Relaxed structures from a DFT study of the fcc Cu(111) / AlNi-terminated Cmmm Ni5Al3(001) junction

They can include metastable forms and reference structures, such as a clean host or a free molecule. Learned potentials proposed many of the starting structures, and made any amorphous part.

The stack (Al27Cu70Ni45), relaxed in r2SCAN under constraints:
142
Lattice="5.0038 0 0 1.5049 15.0385 0 0 0 33" pbc="T T F"
Cu 2.426 1.384 6.5
Cu 4.928 1.384 6.5
Cu 1.211 3.532 6.5
Cu 3.713 3.532 6.5
Cu 2.498 5.68 6.5
Cu 5 5.68 6.5
Cu 1.284 7.829 6.5
Cu 3.786 7.829 6.5
Cu 2.571 9.977 6.5
Cu 5.073 9.977 6.5
Cu 1.356 12.125 6.5
Cu 3.858 12.125 6.5
Cu 2.643 14.274 6.5
Cu 5.145 14.274 6.5
Cu 1.183 0.677 8.586
Cu 3.685 0.677 8.586
Cu 2.47 2.826 8.586
Cu 4.972 2.826 8.586
Cu 1.255 4.974 8.586
Cu 3.757 4.974 8.586
Cu 2.543 7.122 8.586
Cu 5.044 7.122 8.586
Cu 1.328 9.271 8.586
Cu 3.83 9.271 8.586
Cu 2.615 11.419 8.586
Cu 5.117 11.419 8.586
Cu 1.4 13.567 8.586
Cu 3.902 13.567 8.586
Cu 1.223 2.113 10.633
Cu 3.721 2.119 10.641
Cu 2.514 4.276 10.64
Cu 5.018 4.279 10.635
Cu 1.313 6.429 10.657
Cu 3.814 6.432 10.656
Cu 2.599 8.575 10.682
Cu 5.1 8.574 10.678
Cu 1.383 10.716 10.688
Cu 3.886 10.718 10.682
Cu 2.664 12.849 10.69
Cu 5.159 12.851 10.695
Cu 3.936 14.996 10.651
Cu 6.44 14.998 10.655
Cu 2.478 1.403 12.706
Cu 4.978 1.409 12.701
Cu 1.262 3.552 12.683
Cu 3.771 3.565 12.687
Cu 2.594 5.715 12.722
Cu 5.096 5.716 12.722
Cu 3.867 7.848 12.769
Cu 1.364 7.856 12.774
Cu 2.654 10.023 12.777
Cu 5.15 10.017 12.781
Cu 1.419 12.156 12.819
Cu 3.919 12.151 12.837
Cu 2.668 14.301 12.751
Cu 5.169 14.307 12.751
Cu 2.508 2.868 14.732
Cu 1.26 0.776 14.8
Cu 3.763 0.781 14.834
Cu 4.996 2.852 14.757
Cu 1.421 4.954 14.765
Cu 3.945 4.964 14.78
Cu 3.928 9.23 14.821
Cu 1.441 9.277 14.839
Cu 2.628 7.075 14.899
Cu 5.131 7.089 14.906
Cu 3.834 13.659 14.859
Cu 6.328 13.667 14.856
Cu 5.187 11.439 14.97
Cu 2.691 11.459 14.994
Ni 0.213 0.365 16.943
Ni 3.531 2.734 16.908
Al 1.032 2.92 16.928
Ni 5.526 5.458 16.937
Al 2.707 0.191 16.953
Al 3.018 5.285 16.955
Ni 3.793 7.766 16.988
Al 1.308 7.943 16.973
Al 3.84 10.284 17.008
Ni 1.363 10.48 17.021
Ni 4.5 12.714 17.011
Al 2.025 12.907 17.018
Ni 1.848 1.568 18.799
Al 4.351 1.569 18.783
Ni 2.041 4.081 18.777
Ni 4.544 4.078 18.796
Ni 2.222 6.603 18.833
Al 4.723 6.596 18.815
Ni 2.575 9.094 18.793
Ni 5.081 9.091 18.822
Ni 3.103 14.105 18.802
Ni 5.597 14.103 18.822
Ni 2.892 11.589 18.878
Al 5.395 11.589 18.861
Al 2.81 0.175 20.646
Ni 0.355 0.45 20.643
Ni 3.299 2.696 20.632
Al 0.84 2.976 20.633
Al 3.258 5.173 20.639
Ni 0.799 5.451 20.639
Ni 3.767 7.715 20.663
Al 1.318 7.986 20.657
Al 3.822 10.18 20.665
Ni 1.373 10.45 20.678
Ni 4.326 12.741 20.665
Al 1.871 13.012 20.66
Ni 1.82 1.573 22.479
Al 4.322 1.574 22.484
Ni 2.056 4.074 22.474
Ni 4.557 4.073 22.479
Ni 2.301 6.578 22.482
Al 4.804 6.574 22.488
Ni 2.569 9.084 22.487
Ni 5.07 9.084 22.495
Ni 2.833 11.595 22.487
Al 5.334 11.598 22.493
Ni 3.082 14.107 22.482
Ni 5.585 14.109 22.488
Al 2.784 0.17 24.315
Ni 0.332 0.431 24.315
Ni 3.296 2.703 24.315
Al 0.844 2.964 24.315
Al 3.286 5.182 24.315
Ni 0.834 5.444 24.315
Ni 3.798 7.716 24.315
Al 1.346 7.977 24.315
Al 3.787 10.195 24.315
Ni 1.335 10.456 24.315
Ni 4.3 12.729 24.315
Al 1.848 12.99 24.315
Ni 1.814 1.567 26.149
Al 4.316 1.567 26.149
Ni 2.065 4.073 26.149
Ni 4.567 4.073 26.149
Ni 2.316 6.58 26.149
Al 4.818 6.58 26.149
Ni 2.567 9.086 26.149
Ni 5.069 9.086 26.149
Ni 2.818 11.593 26.149
Al 5.319 11.593 26.149
Ni 3.068 14.099 26.149
Ni 5.57 14.099 26.149

The stack (Al27Cu70Ni45), relaxed in r2SCAN under constraints:
142
Lattice="5.0038 0 0 1.5049 15.0385 0 0 0 33" pbc="T T F"
Cu 2.426 1.384 6.5
Cu 4.928 1.384 6.5
Cu 1.211 3.532 6.5
Cu 3.713 3.532 6.5
Cu 2.498 5.68 6.5
Cu 5 5.68 6.5
Cu 1.284 7.829 6.5
Cu 3.786 7.829 6.5
Cu 2.571 9.977 6.5
Cu 5.073 9.977 6.5
Cu 1.356 12.125 6.5
Cu 3.858 12.125 6.5
Cu 2.643 14.274 6.5
Cu 5.145 14.274 6.5
Cu 1.183 0.677 8.586
Cu 3.685 0.677 8.586
Cu 2.47 2.826 8.586
Cu 4.972 2.826 8.586
Cu 1.255 4.974 8.586
Cu 3.757 4.974 8.586
Cu 2.543 7.122 8.586
Cu 5.044 7.122 8.586
Cu 1.328 9.271 8.586
Cu 3.83 9.271 8.586
Cu 2.615 11.419 8.586
Cu 5.117 11.419 8.586
Cu 1.4 13.567 8.586
Cu 3.902 13.567 8.586
Cu 2.584 8.555 10.64
Cu 5.081 8.561 10.649
Cu 1.37 10.722 10.63
Cu 3.87 10.719 10.633
Cu 2.669 12.877 10.645
Cu 5.17 12.881 10.646
Cu 1.242 2.127 10.69
Cu 3.745 2.13 10.687
Cu 2.523 4.26 10.695
Cu 5.019 4.261 10.698
Cu 1.297 6.408 10.661
Cu 3.798 6.407 10.655
Cu 3.958 15.026 10.678
Cu 6.459 15.026 10.672
Cu 1.334 7.857 12.725
Cu 3.837 7.853 12.734
Cu 2.611 10 12.679
Cu 5.12 10.013 12.683
Cu 1.441 12.166 12.697
Cu 3.943 12.163 12.696
Cu 2.522 1.435 12.784
Cu 5.022 1.431 12.786
Cu 1.284 3.566 12.825
Cu 3.782 3.56 12.844
Cu 2.542 5.72 12.752
Cu 5.037 5.722 12.754
Cu 2.719 14.306 12.758
Cu 5.225 14.303 12.753
Cu 3.839 9.349 14.742
Cu 2.752 11.431 14.732
Cu 3.842 0.633 14.821
Cu 1.342 0.667 14.846
Cu 1.236 5.092 14.829
Cu 1.32 9.33 14.763
Cu 5.273 11.44 14.754
Cu 3.732 5.06 14.853
Cu 2.612 7.24 14.851
Cu 5.109 7.236 14.875
Cu 1.479 13.53 14.875
Cu 3.982 13.529 14.852
Cu 2.549 2.857 15.024
Cu 5.049 2.855 14.991
Ni 4.818 9.013 16.913
Al 2.319 9.189 16.938
Al 4.288 11.562 16.933
Ni 1.789 11.729 16.914
Al 3.504 1.542 17.023
Ni 1.035 1.754 17.033
Ni 4.095 3.968 17.035
Al 1.627 4.177 17.023
Al 4.007 6.497 16.966
Ni 1.517 6.678 16.963
Ni 5.085 14.077 16.97
Al 2.596 14.258 16.962
Ni 4.813 0.349 18.82
Ni 2.302 0.351 18.794
Ni 2.81 5.365 18.797
Ni 5.305 5.366 18.822
Ni 3.118 7.859 18.815
Al 5.621 7.864 18.797
Ni 3.304 10.377 18.773
Ni 5.805 10.375 18.792
Ni 3.492 12.895 18.812
Al 5.994 12.887 18.794
Ni 2.561 2.858 18.884
Al 5.063 2.857 18.868
Ni 4.555 9 20.633
Al 2.096 9.279 20.634
Al 4.514 11.475 20.633
Ni 2.055 11.754 20.632
Ni 5.018 14.007 20.649
Al 2.566 14.279 20.65
Al 3.535 1.439 20.662
Ni 1.084 1.708 20.672
Ni 4.03 4.006 20.672
Al 1.578 4.275 20.663
Al 4.049 6.473 20.652
Ni 1.597 6.746 20.651
Ni 2.301 0.344 22.484
Ni 4.802 0.344 22.49
Ni 2.556 2.857 22.486
Al 5.057 2.857 22.492
Ni 2.809 5.37 22.485
Ni 5.312 5.371 22.491
Ni 3.065 7.875 22.48
Al 5.566 7.877 22.485
Ni 3.305 10.377 22.473
Ni 5.807 10.377 22.478
Ni 3.548 12.878 22.48
Al 6.05 12.876 22.485
Al 3.524 1.46 24.315
Ni 1.072 1.721 24.315
Ni 4.036 3.993 24.315
Al 1.584 4.255 24.315
Al 4.025 6.473 24.315
Ni 1.573 6.734 24.315
Ni 4.538 9.006 24.315
Al 2.086 9.267 24.315
Al 4.527 11.485 24.315
Ni 2.075 11.747 24.315
Ni 5.039 14.019 24.315
Al 2.587 14.28 24.315
Ni 2.303 0.351 26.148
Ni 4.805 0.351 26.148
Ni 2.554 2.857 26.148
Al 5.056 2.857 26.148
Ni 2.805 5.364 26.148
Ni 5.307 5.364 26.148
Ni 3.056 7.87 26.148
Al 5.557 7.87 26.148
Ni 3.306 10.376 26.148
Ni 5.808 10.376 26.148
Ni 3.557 12.883 26.148
Al 6.059 12.883 26.148

The stack (Al27Cu68Ni45), relaxed in r2SCAN under constraints:
140
Lattice="5.0038 0 0 1.5049 15.0385 0 0 0 33" pbc="T T F"
Cu 2.426 1.384 6.5
Cu 4.928 1.384 6.5
Cu 1.211 3.532 6.5
Cu 3.713 3.532 6.5
Cu 2.498 5.68 6.5
Cu 5 5.68 6.5
Cu 1.284 7.829 6.5
Cu 3.786 7.829 6.5
Cu 2.571 9.977 6.5
Cu 5.073 9.977 6.5
Cu 1.356 12.125 6.5
Cu 3.858 12.125 6.5
Cu 2.643 14.274 6.5
Cu 5.145 14.274 6.5
Cu 1.183 0.677 8.586
Cu 3.685 0.677 8.586
Cu 2.47 2.826 8.586
Cu 4.972 2.826 8.586
Cu 1.255 4.974 8.586
Cu 3.757 4.974 8.586
Cu 2.543 7.122 8.586
Cu 5.044 7.122 8.586
Cu 1.328 9.271 8.586
Cu 3.83 9.271 8.586
Cu 2.615 11.419 8.586
Cu 5.117 11.419 8.586
Cu 1.4 13.567 8.586
Cu 3.902 13.567 8.586
Cu 2.648 12.859 10.628
Cu 5.154 12.86 10.623
Cu 3.959 15.025 10.621
Cu 6.461 15.018 10.616
Cu 1.231 2.125 10.66
Cu 3.733 2.127 10.651
Cu 2.522 4.292 10.689
Cu 5.022 4.284 10.681
Cu 1.309 6.417 10.731
Cu 3.805 6.413 10.727
Cu 2.59 8.573 10.663
Cu 5.094 8.572 10.66
Cu 1.383 10.715 10.663
Cu 3.878 10.712 10.663
Cu 5.249 14.311 12.648
Cu 4.974 1.367 12.744
Cu 1.27 3.498 12.73
Cu 3.777 3.496 12.729
Cu 1.332 7.918 12.744
Cu 3.839 7.918 12.736
Cu 1.367 12.222 12.714
Cu 3.869 12.21 12.701
Cu 2.751 14.321 12.651
Cu 2.481 1.368 12.768
Cu 2.659 10.081 12.782
Cu 5.167 10.093 12.764
Cu 5.089 5.697 12.903
Cu 2.59 5.691 12.959
Cu 1.552 9.361 14.842
Cu 4.06 9.43 14.837
Cu 2.361 11.746 14.818
Cu 1.687 14.287 14.774
Cu 4.198 14.445 14.779
Cu 1.134 1.809 14.861
Cu 3.638 1.885 14.867
Cu 1.308 4.409 14.928
Cu 3.811 4.446 14.913
Cu 1.511 6.866 14.905
Cu 4.007 6.904 14.921
Cu 4.859 11.931 14.858
Al 2.352 3.042 16.745
Al 3.222 13.104 16.722
Ni 2.247 0.571 16.823
Al 4.776 0.725 16.772
Ni 4.879 3.212 16.773
Ni 2.728 5.586 16.812
Al 5.257 5.754 16.785
Al 2.744 8.108 16.751
Ni 5.267 8.264 16.757
Ni 3.298 10.598 16.824
Al 5.83 10.763 16.786
Ni 5.732 13.277 16.781
Ni 1.042 1.901 18.593
Ni 3.545 1.899 18.62
Ni 1.298 4.399 18.611
Al 3.803 4.387 18.594
Ni 1.509 6.923 18.586
Ni 4.007 6.913 18.61
Ni 1.789 9.42 18.629
Al 4.298 9.403 18.611
Ni 2.02 11.94 18.586
Ni 4.516 11.93 18.615
Ni 2.264 14.432 18.618
Al 4.764 14.422 18.61
Ni 2.258 0.526 20.444
Al 4.813 0.792 20.444
Al 2.254 3.005 20.444
Ni 4.807 3.272 20.444
Ni 2.763 5.534 20.429
Al 5.313 5.803 20.434
Al 2.746 8.013 20.447
Ni 5.299 8.28 20.447
Ni 3.259 10.552 20.438
Al 5.809 10.824 20.441
Al 3.242 13.031 20.447
Ni 5.795 13.299 20.444
Ni 1.027 1.898 22.273
Ni 3.53 1.898 22.277
Ni 1.277 4.405 22.275
Al 3.778 4.407 22.278
Ni 1.528 6.907 22.271
Ni 4.03 6.909 22.275
Ni 1.774 9.417 22.275
Al 4.276 9.419 22.28
Ni 2.026 11.923 22.273
Ni 4.528 11.923 22.277
Ni 2.278 14.43 22.278
Al 4.78 14.43 22.282
Ni 2.255 0.526 24.107
Al 4.807 0.787 24.107
Al 2.244 3.005 24.107
Ni 4.796 3.266 24.107
Ni 2.757 5.539 24.107
Al 5.309 5.8 24.107
Al 2.746 8.018 24.107
Ni 5.298 8.279 24.107
Ni 3.258 10.552 24.107
Al 5.81 10.813 24.107
Al 3.248 13.031 24.107
Ni 5.8 13.292 24.107
Ni 1.024 1.896 25.941
Ni 3.526 1.896 25.941
Ni 1.275 4.403 25.941
Al 3.777 4.403 25.941
Ni 1.526 6.909 25.941
Ni 4.027 6.909 25.941
Ni 1.776 9.415 25.941
Al 4.278 9.415 25.941
Ni 2.027 11.922 25.941
Ni 4.529 11.922 25.941
Ni 2.278 14.428 25.941
Al 4.78 14.428 25.941

The stack (Al27Cu69Ni45), relaxed in r2SCAN under constraints:
141
Lattice="5.0038 0 0 1.5049 15.0385 0 0 0 33" pbc="T T F"
Cu 2.426 1.384 6.5
Cu 4.928 1.384 6.5
Cu 1.211 3.532 6.5
Cu 3.713 3.532 6.5
Cu 2.498 5.68 6.5
Cu 5 5.68 6.5
Cu 1.284 7.829 6.5
Cu 3.786 7.829 6.5
Cu 2.571 9.977 6.5
Cu 5.073 9.977 6.5
Cu 1.356 12.125 6.5
Cu 3.858 12.125 6.5
Cu 2.643 14.274 6.5
Cu 5.145 14.274 6.5
Cu 1.183 0.677 8.586
Cu 3.685 0.677 8.586
Cu 2.47 2.826 8.586
Cu 4.972 2.826 8.586
Cu 1.255 4.974 8.586
Cu 3.757 4.974 8.586
Cu 2.543 7.122 8.586
Cu 5.044 7.122 8.586
Cu 1.328 9.271 8.586
Cu 3.83 9.271 8.586
Cu 2.615 11.419 8.586
Cu 5.117 11.419 8.586
Cu 1.4 13.567 8.586
Cu 3.902 13.567 8.586
Cu 2.664 12.864 10.631
Cu 5.169 12.856 10.625
Cu 3.955 15.023 10.628
Cu 6.454 15.022 10.631
Cu 1.236 2.135 10.661
Cu 3.735 2.134 10.657
Cu 2.518 4.277 10.681
Cu 5.021 4.279 10.687
Cu 1.299 6.426 10.677
Cu 3.802 6.427 10.682
Cu 2.583 8.566 10.694
Cu 5.09 8.565 10.69
Cu 1.365 10.705 10.666
Cu 3.87 10.708 10.666
Cu 2.483 1.402 12.74
Cu 5.01 1.412 12.717
Cu 1.446 12.18 12.703
Cu 3.938 12.191 12.702
Cu 2.717 14.332 12.67
Cu 5.215 14.303 12.664
Cu 1.28 3.528 12.78
Cu 3.782 3.536 12.787
Cu 2.541 5.716 12.762
Cu 5.048 5.722 12.769
Cu 1.346 7.877 12.816
Cu 3.851 7.885 12.804
Cu 2.61 10.036 12.776
Cu 5.106 10.037 12.784
Cu 3.8 0.666 14.681
Cu 1.51 13.729 14.728
Cu 1.239 4.871 14.809
Cu 3.761 4.946 14.817
Cu 2.785 11.613 14.816
Cu 5.272 11.625 14.789
Cu 3.919 13.777 14.757
Cu 2.576 2.705 14.918
Cu 5.114 2.66 14.933
Cu 2.649 7.129 14.901
Cu 5.162 7.139 14.914
Cu 1.269 9.391 14.88
Cu 3.76 9.392 14.912
Al 1.088 0.81 16.636
Ni 3.602 1.21 16.939
Al 4.018 3.681 16.941
Al 1.572 5.955 16.945
Al 1.882 10.858 16.922
Ni 4.387 11.04 16.919
Ni 2.628 13.319 16.859
Al 5.15 13.628 16.863
Ni 1.476 3.418 16.953
Ni 4.085 6.168 16.957
Ni 2.232 8.401 16.958
Al 4.76 8.586 16.969
Ni 6.364 14.792 18.637
Al 2.513 2.249 18.73
Ni 5.054 2.243 18.737
Ni 5.301 4.769 18.74
Al 3.552 12.27 18.739
Ni 6.046 12.273 18.738
Ni 3.84 14.79 18.67
Ni 2.791 4.771 18.771
Al 3.125 7.259 18.806
Ni 5.63 7.256 18.817
Ni 3.312 9.76 18.796
Ni 5.817 9.765 18.775
Ni 3.579 1.112 20.55
Al 5.106 13.697 20.54
Al 1.029 0.838 20.552
Ni 1.537 3.378 20.583
Al 4.091 3.633 20.569
Al 1.551 5.852 20.612
Ni 4.109 6.11 20.617
Ni 2.055 8.406 20.614
Al 4.604 8.669 20.614
Al 2.036 10.891 20.593
Ni 4.586 11.157 20.587
Ni 2.551 13.417 20.561
Al 2.566 2.238 22.411
Ni 5.066 2.243 22.408
Ni 2.824 4.744 22.423
Ni 5.323 4.745 22.418
Al 3.074 7.262 22.432
Ni 5.575 7.261 22.429
Ni 3.321 9.78 22.426
Ni 5.823 9.779 22.421
Al 3.571 12.29 22.416
Ni 6.07 12.29 22.411
Ni 3.82 14.783 22.403
Ni 6.32 14.785 22.4
Al 1.036 0.853 24.247
Ni 3.587 1.115 24.247
Ni 1.548 3.387 24.247
Al 4.1 3.648 24.247
Al 1.537 5.866 24.247
Ni 4.089 6.127 24.247
Ni 2.05 8.4 24.247
Al 4.601 8.661 24.247
Al 2.039 10.879 24.247
Ni 4.591 11.14 24.247
Ni 2.551 13.413 24.247
Al 5.103 13.674 24.247
Al 2.568 2.251 26.081
Ni 5.07 2.251 26.081
Ni 2.818 4.757 26.081
Ni 5.32 4.757 26.081
Al 3.069 7.264 26.081
Ni 5.571 7.264 26.081
Ni 3.32 9.77 26.081
Ni 5.822 9.77 26.081
Al 3.571 12.276 26.081
Ni 6.073 12.276 26.081
Ni 3.822 14.783 26.081
Ni 6.324 14.783 26.081

The stack (Al27Cu67Ni45), relaxed in r2SCAN under constraints:
139
Lattice="5.0038 0 0 1.5049 15.0385 0 0 0 33" pbc="T T F"
Cu 2.426 1.384 6.5
Cu 4.928 1.384 6.5
Cu 1.211 3.532 6.5
Cu 3.713 3.532 6.5
Cu 2.498 5.68 6.5
Cu 5 5.68 6.5
Cu 1.284 7.829 6.5
Cu 3.786 7.829 6.5
Cu 2.571 9.977 6.5
Cu 5.073 9.977 6.5
Cu 1.356 12.125 6.5
Cu 3.858 12.125 6.5
Cu 2.643 14.274 6.5
Cu 5.145 14.274 6.5
Cu 1.183 0.677 8.586
Cu 3.685 0.677 8.586
Cu 2.47 2.826 8.586
Cu 4.972 2.826 8.586
Cu 1.255 4.974 8.586
Cu 3.757 4.974 8.586
Cu 2.543 7.122 8.586
Cu 5.044 7.122 8.586
Cu 1.328 9.271 8.586
Cu 3.83 9.271 8.586
Cu 2.615 11.419 8.586
Cu 5.117 11.419 8.586
Cu 1.4 13.567 8.586
Cu 3.902 13.567 8.586
Cu 1.238 2.108 10.626
Cu 3.737 2.117 10.626
Cu 2.51 4.271 10.619
Cu 5.011 4.278 10.615
Cu 1.313 6.425 10.652
Cu 3.82 6.437 10.653
Cu 2.589 8.571 10.678
Cu 5.092 8.577 10.677
Cu 1.378 10.729 10.672
Cu 3.882 10.733 10.675
Cu 2.661 12.864 10.694
Cu 5.16 12.869 10.748
Cu 3.959 15.004 10.671
Cu 6.434 15.002 10.665
Cu 1.228 3.561 12.645
Cu 2.529 1.46 12.719
Cu 5.025 1.451 12.704
Cu 3.738 3.545 12.662
Cu 2.629 5.673 12.695
Cu 5.118 5.661 12.719
Cu 2.637 9.986 12.737
Cu 5.151 10.016 12.748
Cu 2.682 14.385 12.7
Cu 1.317 7.811 12.785
Cu 3.831 7.828 12.802
Cu 1.42 12.198 12.852
Cu 3.893 12.189 12.858
Cu 5.186 14.349 12.953
Cu 1.446 1.019 14.807
Cu 3.959 1.201 14.833
Cu 2.247 3.486 14.774
Cu 4.752 3.815 14.793
Cu 1.639 6.084 14.818
Cu 4.154 6.27 14.814
Cu 2.445 8.566 14.851
Cu 4.941 8.705 14.851
Cu 2.58 11.131 14.875
Cu 5.077 11.303 14.856
Cu 3.028 13.541 14.859
Ni 0.205 0.005 16.72
Al 0.657 2.513 16.698
Al 3.099 4.833 16.69
Al 3.644 9.823 16.728
Ni 1.165 10.028 16.721
Al 1.497 12.581 16.653
Al 4.209 14.823 16.654
Ni 3.122 2.322 16.784
Ni 0.607 5.027 16.772
Ni 3.522 7.359 16.826
Al 1.05 7.538 16.76
Ni 3.988 12.327 16.802
Al 4.169 1.133 18.547
Ni 1.866 3.67 18.538
Ni 2.847 13.7 18.528
Ni 5.353 13.687 18.542
Ni 1.663 1.153 18.562
Ni 4.366 3.659 18.569
Ni 2.087 6.174 18.588
Al 4.587 6.16 18.584
Ni 2.333 8.7 18.566
Ni 4.842 8.687 18.595
Ni 2.586 11.193 18.575
Al 5.117 11.172 18.556
Ni 0.135 0.023 20.398
Ni 3.116 2.283 20.383
Al 0.66 2.551 20.39
Al 3.073 4.762 20.402
Ni 0.623 5.028 20.405
Ni 3.577 7.312 20.407
Al 1.129 7.572 20.408
Al 3.561 9.798 20.406
Ni 1.109 10.055 20.41
Ni 4.089 12.321 20.384
Al 1.636 12.59 20.391
Al 4.09 14.793 20.389
Ni 1.613 1.155 22.229
Al 4.113 1.159 22.234
Ni 1.863 3.657 22.228
Ni 4.365 3.66 22.231
Ni 2.103 6.168 22.234
Al 4.604 6.169 22.237
Ni 2.349 8.68 22.232
Ni 4.851 8.679 22.235
Ni 2.601 11.188 22.233
Al 5.101 11.192 22.237
Ni 2.863 13.689 22.225
Ni 5.364 13.692 22.23
Ni 0.123 0.02 24.063
Ni 3.087 2.292 24.063
Al 0.635 2.553 24.063
Al 3.076 4.771 24.063
Ni 0.624 5.033 24.063
Ni 3.588 7.305 24.063
Al 1.137 7.566 24.063
Al 3.578 9.784 24.063
Ni 1.126 10.045 24.063
Ni 4.09 12.318 24.063
Al 1.638 12.579 24.063
Al 4.079 14.797 24.063
Ni 1.605 1.156 25.897
Al 4.107 1.156 25.897
Ni 1.856 3.662 25.897
Ni 4.357 3.662 25.897
Ni 2.106 6.169 25.897
Al 4.608 6.169 25.897
Ni 2.357 8.675 25.897
Ni 4.859 8.675 25.897
Ni 2.608 11.182 25.897
Al 5.11 11.182 25.897
Ni 2.859 13.688 25.897
Ni 5.361 13.688 25.897

The stack (Al27Cu68Ni45), relaxed in r2SCAN under constraints:
140
Lattice="5.0038 0 0 1.5049 15.0385 0 0 0 33" pbc="T T F"
Cu 2.426 1.384 6.5
Cu 4.928 1.384 6.5
Cu 1.211 3.532 6.5
Cu 3.713 3.532 6.5
Cu 2.498 5.68 6.5
Cu 5 5.68 6.5
Cu 1.284 7.829 6.5
Cu 3.786 7.829 6.5
Cu 2.571 9.977 6.5
Cu 5.073 9.977 6.5
Cu 1.356 12.125 6.5
Cu 3.858 12.125 6.5
Cu 2.643 14.274 6.5
Cu 5.145 14.274 6.5
Cu 1.183 0.677 8.586
Cu 3.685 0.677 8.586
Cu 2.47 2.826 8.586
Cu 4.972 2.826 8.586
Cu 1.255 4.974 8.586
Cu 3.757 4.974 8.586
Cu 2.543 7.122 8.586
Cu 5.044 7.122 8.586
Cu 1.328 9.271 8.586
Cu 3.83 9.271 8.586
Cu 2.615 11.419 8.586
Cu 5.117 11.419 8.586
Cu 1.4 13.567 8.586
Cu 3.902 13.567 8.586
Cu 1.231 2.135 10.635
Cu 3.722 2.118 10.622
Cu 6.437 15.002 10.642
Cu 2.523 4.284 10.653
Cu 5.024 4.283 10.653
Cu 1.317 6.431 10.681
Cu 3.814 6.433 10.671
Cu 2.596 8.569 10.696
Cu 5.102 8.57 10.699
Cu 1.362 10.713 10.67
Cu 3.867 10.718 10.677
Cu 2.651 12.859 10.66
Cu 5.157 12.859 10.655
Cu 3.935 15.01 10.652
Cu 2.456 1.414 12.727
Cu 5.008 1.419 12.65
Cu 3.794 3.527 12.692
Cu 1.295 3.581 12.728
Cu 5.092 5.712 12.738
Cu 2.672 14.325 12.736
Cu 5.17 14.322 12.728
Cu 2.587 5.689 12.773
Cu 1.382 7.837 12.826
Cu 3.881 7.859 12.818
Cu 2.58 10.033 12.768
Cu 5.084 10.028 12.777
Cu 1.408 12.184 12.752
Cu 3.914 12.206 12.758
Cu 3.849 0.819 14.667
Cu 3.962 4.833 14.736
Cu 2.559 2.848 14.774
Cu 5.192 2.756 14.751
Cu 5.229 11.53 14.828
Cu 2.739 11.595 14.843
Cu 6.374 13.73 14.816
Cu 5.271 6.921 14.94
Cu 2.755 6.971 14.909
Cu 1.152 9.223 14.855
Cu 3.659 9.329 14.867
Cu 3.821 13.926 14.908
Al 0.752 0.437 16.637
Al 1.429 5.364 16.666
Al 3.883 3.162 16.836
Ni 3.257 0.535 16.901
Ni 1.36 2.893 16.897
Ni 3.948 5.742 16.91
Ni 1.844 7.93 16.913
Al 4.395 8.184 16.904
Al 1.842 10.453 16.875
Ni 4.345 10.65 16.903
Ni 2.485 12.959 16.893
Al 5.008 13.092 16.893
Ni 5.148 4.293 18.627
Ni 4.85 1.75 18.657
Al 2.343 1.754 18.678
Ni 2.633 4.296 18.662
Al 2.863 6.781 18.709
Ni 5.397 6.775 18.714
Ni 3.102 9.296 18.724
Ni 5.618 9.296 18.697
Al 3.405 11.793 18.729
Ni 5.918 11.788 18.735
Ni 3.619 14.301 18.708
Ni 6.151 14.311 18.656
Al 0.831 0.377 20.524
Ni 3.386 0.646 20.519
Ni 1.351 2.902 20.505
Al 3.91 3.17 20.488
Al 1.348 5.372 20.523
Ni 3.903 5.638 20.522
Ni 1.854 7.92 20.542
Al 4.407 8.174 20.53
Ni 4.411 10.655 20.549
Ni 2.361 12.939 20.542
Al 4.917 13.214 20.523
Al 1.855 10.395 20.554
Al 2.371 1.776 22.358
Ni 4.871 1.777 22.355
Ni 2.628 4.269 22.353
Ni 5.126 4.271 22.35
Al 2.877 6.775 22.364
Ni 5.378 6.778 22.361
Ni 3.132 9.286 22.369
Ni 5.63 9.286 22.365
Al 3.382 11.802 22.37
Ni 5.88 11.802 22.366
Ni 3.629 14.308 22.362
Ni 6.128 14.308 22.359
Al 0.841 0.373 24.192
Ni 3.393 0.634 24.192
Ni 1.353 2.906 24.192
Al 3.905 3.168 24.192
Al 1.343 5.386 24.192
Ni 3.895 5.647 24.192
Ni 1.855 7.919 24.192
Al 4.407 8.18 24.192
Al 1.844 10.398 24.192
Ni 4.396 10.66 24.192
Ni 2.357 12.932 24.192
Al 4.909 13.193 24.192
Al 2.373 1.77 26.026
Ni 4.875 1.77 26.026
Ni 2.624 4.277 26.026
Ni 5.126 4.277 26.026
Al 2.875 6.783 26.026
Ni 5.377 6.783 26.026
Ni 3.126 9.289 26.026
Ni 5.628 9.289 26.026
Al 3.377 11.796 26.026
Ni 5.878 11.796 26.026
Ni 3.627 14.302 26.026
Ni 6.129 14.302 26.026
